Relaxed structures: GaSb/In0.125Al0.875Sb on In0.1875Al0.8125Sb(001)

Each layer is strained to the substrate's lattice, and an alloy is one quasirandom cell.

Bulk In0.125Al0.875Sb, strained in its (001) plane (In0.125Al0.875Sb), relaxed in r2SCAN+rVV10:
{"group": "C2", "cell": {"a": 12.466, "b": 12.466, "c": 12.366, "beta": 90.0}, "sites": [["Al", "4c", 0.1235, 0.3749, 0.8733], ["Al", "4c", 0.1236, 0.3751, 0.3767], ["Al", "4c", 0.1247, 0.6234, 0.623], ["Al", "4c", 0.1248, 0.1267, 0.1266], ["Al", "4c", 0.1251, 0.1265, 0.6236], ["Al", "4c", 0.1253, 0.6233, 0.1268], ["Al", "4c", 0.1265, 0.8748, 0.3766], ["In", "4c", 0.1267, 0.8754, 0.8734], ["Sb", "2a", 0, 0.2502, 0], ["Sb", "2a", 0, 0.7405, 0], ["Sb", "2b", 0, 0.2511, 0.5], ["Sb", "2b", 0, 0.75, 0.5], ["Sb", "4c", 0.0006, 0.4993, 0.2517], ["Sb", "4c", 0.0047, 0.0047, 0.2559], ["Sb", "4c", 0.2449, 0.2457, 0.2576], ["Sb", "4c", 0.2453, 0.5048, 0.994], ["Sb", "4c", 0.2495, 0.4994, 0.4984], ["Sb", "4c", 0.2499, 0.25, 0.75]]}

A superlattice of the two layers (20 Al, 24 Ga, 4 In and 48 Sb atoms), relaxed in r2SCAN:
96
Lattice="8.8148 0 0 0 8.8148 0 0 0 36.5612" pbc="T T T"
Ga 0.017 4.426 0.747
Ga 0.016 8.795 0.74
Ga 4.391 8.795 0.748
Ga 4.391 4.427 0.79
Sb 6.621 4.41 2.244
Sb 6.613 8.812 2.228
Sb 2.194 4.427 2.281
Sb 2.201 8.794 2.264
Ga 2.2 2.2 3.745
Ga 6.615 2.2 3.735
Ga 6.615 6.614 3.742
Ga 2.2 6.614 3.784
Sb 4.41 2.203 5.24
Sb 8.812 2.201 5.245
Sb 4.417 6.612 5.255
Sb 8.805 6.613 5.26
Ga 4.411 0.003 6.747
Ga 8.811 0.003 6.748
Ga 4.411 4.404 6.747
Ga 8.811 4.404 6.748
Sb 2.202 0 8.241
Sb 6.613 0.002 8.246
Sb 2.203 4.407 8.246
Sb 6.611 4.405 8.251
Ga 2.201 2.2 9.743
Ga 6.613 2.2 9.744
Ga 2.201 6.614 9.744
Ga 6.613 6.614 9.745
Sb 4.409 2.194 11.232
Sb 8.812 2.201 11.246
Sb 4.408 6.62 11.238
Sb 8.814 6.613 11.252
Ga 4.41 4.403 12.709
Ga 8.811 4.404 12.747
Ga 4.41 0.004 12.75
Ga 8.811 0.004 12.756
Sb 2.206 0.009 14.249
Sb 2.224 4.398 14.211
Sb 6.59 4.405 14.228
Sb 6.608 0.003 14.264
Ga 2.222 2.22 15.746
Ga 2.222 6.595 15.704
Ga 6.591 6.596 15.744
Ga 6.592 2.22 15.753
Sb 0.003 2.287 17.216
Sb 0.02 6.529 17.179
Sb 4.404 2.206 17.294
Sb 4.384 6.608 17.258
Al 0.022 4.425 18.799
Al 4.388 4.423 18.804
In 0.024 8.8 18.798
Al 4.385 8.799 18.799
Sb 6.614 4.497 20.281
Sb 2.288 0 20.443
Sb 2.204 4.41 20.368
Sb 6.528 8.726 20.355
Al 2.217 2.22 21.927
In 6.6 2.222 21.916
Al 2.216 6.597 21.93
Al 6.599 6.594 21.926
Sb -0.001 6.611 23.447
Sb 0.081 2.204 23.517
Sb 4.327 2.212 23.539
Sb 4.408 6.599 23.468
Al 0.012 4.421 25.004
Al 4.398 4.421 25.009
Al 0.011 8.8 25.006
Al 4.397 8.799 25.01
Sb 6.612 0 26.528
Sb 2.213 4.417 26.528
Sb 6.603 4.407 26.51
Sb 2.203 8.806 26.546
Al 6.597 2.214 28.05
Al 2.217 6.601 28.047
Al 6.596 6.6 28.046
Al 2.218 2.215 28.051
Sb 0 2.284 29.538
Sb 0.008 6.531 29.517
Sb 4.407 2.203 29.608
Sb 4.396 6.612 29.587
Al 0.017 4.42 31.128
Al 4.393 4.419 31.125
In 0.019 8.804 31.141
Al 4.391 8.803 31.129
Sb 6.611 4.492 32.611
Sb 2.207 4.408 32.686
Sb 6.522 8.731 32.699
Sb 2.294 0.002 32.774
Al 2.221 2.226 34.256
In 6.596 2.228 34.257
Al 2.22 6.591 34.251
Al 6.595 6.588 34.255
Sb 0.084 2.206 35.838
Sb 0.003 6.607 35.76
Sb 4.405 6.588 35.796
Sb 4.324 2.225 35.876
